Relaxed structures from a DFT study of MeNH2 adsorbed on bare α-Al2O3(0001)

They can include metastable forms and reference structures, such as a clean host or a free molecule. Learned potentials proposed many of the starting structures, and made any amorphous part.

A slab (Al56CH5NO84), relaxed in r2SCAN+rVV10 with the first 35 atoms held:
147
Lattice="12.5758 0 0 -6.2879 10.891 0 0 0 24" pbc="T T F"
Al 0.001 0 5
Al 8.085 1.556 5
Al 3.594 3.112 5
Al -0.897 4.668 5
Al 7.187 6.224 5
Al 2.696 7.78 5
Al -1.796 9.335 5
O 11.002 0.59 5.137
O 1.299 1.069 5.137
O 3.871 1.453 5.137
O 6.511 2.146 5.137
O 9.383 2.625 5.137
O -0.621 3.009 5.137
O 2.019 3.702 5.137
O 4.892 4.181 5.137
O 7.464 4.565 5.137
O -2.472 5.258 5.137
O 0.401 5.737 5.137
O 2.972 6.121 5.137
O 5.612 6.814 5.137
O -4.091 7.293 5.137
O -1.519 7.677 5.137
O 1.121 8.369 5.137
O 3.994 8.848 5.137
O 6.565 9.233 5.137
O -3.37 9.925 5.137
O -0.498 10.404 5.137
O 2.074 10.789 5.137
Al 5.391 1.038 6.002
Al 0.899 2.594 6.002
Al 8.984 4.149 6.002
Al 4.492 5.705 6.002
Al 0.001 7.261 6.002
Al -4.49 8.817 6.002
Al 3.594 10.373 6.002
Al 2.695 0.521 6.284
Al 10.782 2.075 6.284
Al 6.288 3.631 6.284
Al 1.796 5.185 6.284
Al -2.694 6.742 6.284
Al 5.391 8.299 6.284
Al 0.899 9.854 6.283
O 4.277 0.061 7.283
O 6.792 0.561 7.283
O 9.592 0.934 7.283
O -0.216 1.618 7.278
O 2.302 2.115 7.278
O 5.102 2.492 7.283
O 7.868 3.173 7.284
O 10.38 3.675 7.277
O 0.612 4.048 7.278
O 3.383 4.734 7.277
O 5.896 5.229 7.282
O 8.695 5.603 7.282
O -1.113 6.285 7.283
O 1.404 6.786 7.283
O 4.205 7.159 7.284
O 6.971 7.839 7.283
O -3.087 8.339 7.284
O -0.287 8.713 7.284
O 2.48 9.397 7.283
O 4.997 9.896 7.282
O -4.777 10.263 7.277
Al 0.007 0.004 8.175
Al 8.085 1.557 8.179
Al 3.588 3.116 8.175
Al -0.898 4.661 8.175
Al 7.188 6.223 8.179
Al 2.697 7.78 8.18
Al -1.796 9.335 8.179
Al 5.387 1.04 8.578
Al 0.899 2.593 8.609
Al 8.985 4.149 8.578
Al 4.492 5.705 8.576
Al 0.001 7.257 8.577
Al -4.491 8.818 8.579
Al 3.597 10.375 8.578
O 8.378 0.104 9.482
O 11.172 0.475 9.478
O 1.114 0.956 9.455
O 3.886 1.659 9.479
O 6.679 2.03 9.483
O 9.199 2.538 9.487
O -0.626 3.226 9.455
O 2.21 3.598 9.454
O 4.71 4.098 9.486
O 7.479 4.771 9.482
O -2.306 5.141 9.485
O 0.216 5.648 9.479
O 2.99 6.324 9.488
O 5.781 6.697 9.484
O 8.3 7.202 9.482
O -1.503 7.882 9.482
O 1.291 8.252 9.484
O 3.808 8.76 9.481
O 6.583 9.434 9.485
O -3.203 9.81 9.487
O -0.684 10.316 9.482
Al 2.679 0.538 10.481
Al 10.804 2.079 10.48
Al 6.284 3.63 10.48
Al 1.789 5.163 10.478
Al -2.69 6.737 10.479
Al 5.393 8.306 10.479
Al 0.899 9.855 10.478
Al 0.008 0.023 10.756
Al 8.092 1.558 10.761
Al 3.57 3.107 10.756
Al -0.881 4.649 10.757
Al 7.189 6.224 10.762
Al 2.694 7.775 10.763
Al -1.801 9.341 10.761
O 6.968 0.449 11.621
O 9.611 1.145 11.626
O -0.382 1.543 11.6
O 2.447 2.011 11.601
O 5.101 2.701 11.625
O 7.682 3.079 11.624
O -2.009 3.558 11.639
O 0.632 4.225 11.6
O 3.191 4.633 11.634
O 6.072 5.114 11.624
O 8.708 5.81 11.624
O -1.294 6.18 11.621
O 1.577 6.663 11.629
O 4.217 7.37 11.623
O 6.786 7.747 11.623
O -2.913 8.225 11.623
O -0.278 8.923 11.621
O 2.295 9.303 11.622
O 5.177 9.792 11.622
O -4.77 10.483 11.639
O -2.203 10.864 11.626
Al 5.389 1.04 11.704
Al 8.986 4.148 11.703
Al 4.494 5.706 11.681
Al -0.001 7.26 11.702
Al -4.491 8.819 11.704
Al 3.597 10.373 11.712
Al 0.896 2.591 12.059
N 0.911 2.621 14.022
H 1.795 4.52 14.125
H 2.926 3.176 14.192
H -0.009 2.913 14.342
H 1.052 1.675 14.364
C 1.961 3.531 14.548
H 1.949 3.571 15.637

A slab (Al56CH5NO84), relaxed in r2SCAN+rVV10 with the first 35 atoms held:
147
Lattice="12.5758 0 0 -6.2879 10.891 0 0 0 24" pbc="T T F"
Al 0.001 0 5
Al 8.085 1.556 5
Al 3.594 3.112 5
Al -0.897 4.668 5
Al 7.187 6.224 5
Al 2.696 7.78 5
Al -1.796 9.335 5
O 11.002 0.59 5.137
O 1.299 1.069 5.137
O 3.871 1.453 5.137
O 6.511 2.146 5.137
O 9.383 2.625 5.137
O -0.621 3.009 5.137
O 2.019 3.702 5.137
O 4.892 4.181 5.137
O 7.464 4.565 5.137
O -2.472 5.258 5.137
O 0.401 5.737 5.137
O 2.972 6.121 5.137
O 5.612 6.814 5.137
O -4.091 7.293 5.137
O -1.519 7.677 5.137
O 1.121 8.369 5.137
O 3.994 8.848 5.137
O 6.565 9.233 5.137
O -3.37 9.925 5.137
O -0.498 10.404 5.137
O 2.074 10.789 5.137
Al 5.391 1.038 6.002
Al 0.899 2.594 6.002
Al 8.984 4.149 6.002
Al 4.492 5.705 6.002
Al 0.001 7.261 6.002
Al -4.49 8.817 6.002
Al 3.594 10.373 6.002
Al 2.698 0.519 6.284
Al 10.78 2.075 6.284
Al 6.288 3.629 6.284
Al 1.798 5.186 6.284
Al -2.693 6.743 6.284
Al 5.391 8.298 6.284
Al 0.898 9.856 6.284
O 4.275 0.062 7.279
O 6.794 0.559 7.278
O 9.593 0.936 7.283
O -0.216 1.618 7.284
O 2.295 2.119 7.277
O 5.103 2.492 7.278
O 7.875 3.178 7.278
O 10.387 3.674 7.282
O 0.61 4.047 7.282
O 3.378 4.729 7.283
O 5.895 5.23 7.283
O 8.696 5.603 7.284
O -1.113 6.284 7.283
O 1.404 6.783 7.284
O 4.204 7.158 7.284
O 6.971 7.841 7.283
O -3.088 8.34 7.282
O -0.286 8.707 7.277
O 2.481 9.396 7.283
O 4.995 9.896 7.283
O -4.78 10.27 7.283
Al 0 0.001 8.179
Al 8.079 1.56 8.175
Al 3.594 3.105 8.175
Al -0.897 4.668 8.179
Al 7.188 6.224 8.18
Al 2.695 7.78 8.18
Al -1.79 9.339 8.175
Al 5.39 1.037 8.609
Al 0.9 2.593 8.578
Al 8.983 4.149 8.576
Al 4.492 5.702 8.577
Al 0.001 7.262 8.579
Al -4.487 8.819 8.578
Al 3.591 10.375 8.578
O 8.377 0.103 9.48
O 11.171 0.475 9.483
O 1.115 0.982 9.487
O 3.865 1.67 9.455
O 6.701 2.042 9.454
O 9.201 2.542 9.487
O -0.605 3.215 9.482
O 2.185 3.585 9.486
O 4.707 4.093 9.479
O 7.481 4.769 9.488
O -2.303 5.142 9.485
O 0.216 5.647 9.482
O 2.989 6.326 9.483
O 5.782 6.695 9.485
O 8.299 7.204 9.482
O -1.501 7.878 9.485
O 1.289 8.254 9.487
O 3.807 8.761 9.483
O 6.581 9.439 9.482
O -3.2 9.81 9.478
O -0.682 10.292 9.456
Al 2.72 0.523 10.48
Al 10.775 2.075 10.48
Al 6.281 3.607 10.478
Al 1.801 5.182 10.48
Al -2.691 6.75 10.479
Al 5.39 8.3 10.479
Al 0.883 9.873 10.482
Al 0.007 0.002 10.762
Al 8.061 1.552 10.757
Al 3.61 3.094 10.757
Al -0.895 4.669 10.762
Al 7.185 6.219 10.763
Al 2.69 7.785 10.762
Al -1.788 9.358 10.757
O 6.938 0.456 11.604
O 9.592 1.145 11.625
O -0.402 1.524 11.624
O 2.483 2.003 11.641
O 5.123 2.67 11.598
O 7.682 3.077 11.634
O -2.013 3.558 11.624
O 0.624 4.255 11.625
O 3.198 4.625 11.622
O 6.068 5.107 11.63
O 8.708 5.814 11.624
O -1.299 6.191 11.624
O 1.578 6.669 11.624
O 4.214 7.367 11.621
O 6.786 7.747 11.622
O -2.907 8.236 11.622
O -0.279 8.927 11.639
O 2.288 9.308 11.627
O 5.171 9.784 11.622
O -4.761 10.48 11.627
O -2.178 10.878 11.601
Al 0.902 2.593 11.701
Al 8.985 4.15 11.682
Al 4.491 5.705 11.7
Al 0.001 7.264 11.706
Al -4.488 8.818 11.712
Al 3.592 10.376 11.707
Al 5.388 1.036 12.06
N 5.373 1.098 14.022
H 6.22 3.015 14.091
H 7.372 1.695 14.238
H 4.439 1.379 14.31
H 5.524 0.164 14.393
C 6.39 2.043 14.551
H 6.343 2.117 15.637

A slab (Al56CH5NO84), relaxed in r2SCAN+rVV10 with the first 35 atoms held:
147
Lattice="12.5758 0 0 -6.2879 10.891 0 0 0 24" pbc="T T F"
Al 0.001 0 5
Al 8.085 1.556 5
Al 3.594 3.112 5
Al -0.897 4.668 5
Al 7.187 6.224 5
Al 2.696 7.78 5
Al -1.796 9.335 5
O 11.002 0.59 5.137
O 1.299 1.069 5.137
O 3.871 1.453 5.137
O 6.511 2.146 5.137
O 9.383 2.625 5.137
O -0.621 3.009 5.137
O 2.019 3.702 5.137
O 4.892 4.181 5.137
O 7.464 4.565 5.137
O -2.472 5.258 5.137
O 0.401 5.737 5.137
O 2.972 6.121 5.137
O 5.612 6.814 5.137
O -4.091 7.293 5.137
O -1.519 7.677 5.137
O 1.121 8.369 5.137
O 3.994 8.848 5.137
O 6.565 9.233 5.137
O -3.37 9.925 5.137
O -0.498 10.404 5.137
O 2.074 10.789 5.137
Al 5.391 1.038 6.002
Al 0.899 2.594 6.002
Al 8.984 4.149 6.002
Al 4.492 5.705 6.002
Al 0.001 7.261 6.002
Al -4.49 8.817 6.002
Al 3.594 10.373 6.002
Al 2.696 0.52 6.284
Al 10.78 2.075 6.284
Al 6.288 3.633 6.284
Al 1.8 5.187 6.284
Al -2.694 6.742 6.284
Al 5.39 8.296 6.284
Al 0.899 9.853 6.283
O 4.277 0.06 7.283
O 6.794 0.56 7.284
O 9.594 0.934 7.284
O -0.215 1.618 7.283
O 2.302 2.116 7.282
O 5.104 2.484 7.277
O 7.87 3.172 7.283
O 10.385 3.673 7.283
O 0.609 4.046 7.282
O 3.377 4.729 7.278
O 5.895 5.227 7.278
O 8.695 5.603 7.283
O -1.114 6.285 7.284
O 1.397 6.786 7.277
O 4.205 7.159 7.279
O 6.977 7.846 7.277
O -3.087 8.341 7.282
O -0.288 8.714 7.282
O 2.48 9.396 7.283
O 4.997 9.898 7.283
O -4.778 10.271 7.284
Al 0.002 0.001 8.18
Al 8.085 1.556 8.18
Al 3.6 3.115 8.175
Al -0.898 4.668 8.179
Al 7.181 6.227 8.175
Al 2.695 7.773 8.175
Al -1.795 9.335 8.179
Al 5.39 1.038 8.579
Al 0.903 2.595 8.578
Al 8.98 4.152 8.578
Al 4.492 5.705 8.609
Al 0.002 7.261 8.579
Al -4.491 8.816 8.576
Al 3.594 10.369 8.577
O 8.378 0.102 9.483
O 11.172 0.472 9.485
O 1.113 0.98 9.482
O 3.889 1.655 9.485
O 6.679 2.03 9.487
O 9.197 2.537 9.483
O -0.605 3.216 9.482
O 2.189 3.586 9.478
O 4.707 4.068 9.455
O 7.479 4.771 9.48
O -2.303 5.142 9.483
O 0.216 5.649 9.487
O 2.967 6.338 9.455
O 5.803 6.71 9.454
O 8.303 7.209 9.487
O -1.504 7.882 9.482
O 1.287 8.253 9.486
O 3.809 8.76 9.48
O 6.583 9.436 9.488
O -3.202 9.809 9.485
O -0.683 10.314 9.482
Al 2.698 0.526 10.479
Al 10.78 2.076 10.479
Al 6.273 3.65 10.481
Al 1.821 5.19 10.48
Al -2.699 6.742 10.48
Al 5.382 8.275 10.479
Al 0.903 9.849 10.479
Al 8.08 1.561 10.762
Al 3.602 3.135 10.757
Al -0.891 4.67 10.762
Al 7.163 6.219 10.756
Al 2.712 7.761 10.758
Al -1.794 9.336 10.762
Al 6.287 10.886 10.763
O 6.968 0.445 11.624
O 9.604 1.143 11.621
O -0.4 1.523 11.622
O 2.483 2.012 11.622
O 5.111 2.704 11.64
O 7.678 3.084 11.627
O -2.015 3.561 11.621
O 0.629 4.256 11.627
O 3.211 4.654 11.6
O 6.04 5.123 11.602
O 8.694 5.812 11.625
O -1.3 6.191 11.624
O 1.585 6.67 11.64
O 4.225 7.337 11.6
O 6.784 7.744 11.634
O -2.911 8.226 11.624
O -0.274 8.922 11.625
O 2.299 9.292 11.622
O 5.17 9.774 11.63
O -4.766 10.481 11.624
O -2.197 10.859 11.624
Al 5.39 1.04 11.704
Al 0.902 2.594 11.712
Al 8.982 4.152 11.705
Al 0.004 7.26 11.702
Al -4.489 8.818 11.682
Al 3.593 10.372 11.702
Al 4.49 5.702 12.06
N 4.496 5.738 14.022
H 5.369 7.642 14.118
H 6.506 6.304 14.216
H 3.571 6.023 14.334
H 4.642 4.794 14.37
C 5.534 6.658 14.553
H 5.507 6.709 15.642
